Relaxed surfaces of AlRh2Mg2 (I4/mmm)

Miller indices refer to the conventional cell with roughly a = 3.1 Å, c = 16.4 Å. A slab's termination, or an adsorbate's site, needn't be the most stable one. Unless it was free, the lattice is the bulk crystal's, which may come from another functional.

A (001) slab (2 Al, 4 Mg and 4 Rh atoms), relaxed in r2SCAN:
10
Lattice="3.0393 0 0 0 3.0393 0 0 0 28.6744" pbc="T T F"
Mg 0 0 7.212
Rh 1.52 1.52 8.718
Al 0 0 10.177
Rh 1.52 1.52 11.619
Mg 0 0 13.177
Mg 1.52 1.52 15.498
Rh 0 0 17.055
Al 1.52 1.52 18.498
Rh 0 0 19.957
Mg 1.52 1.52 21.463
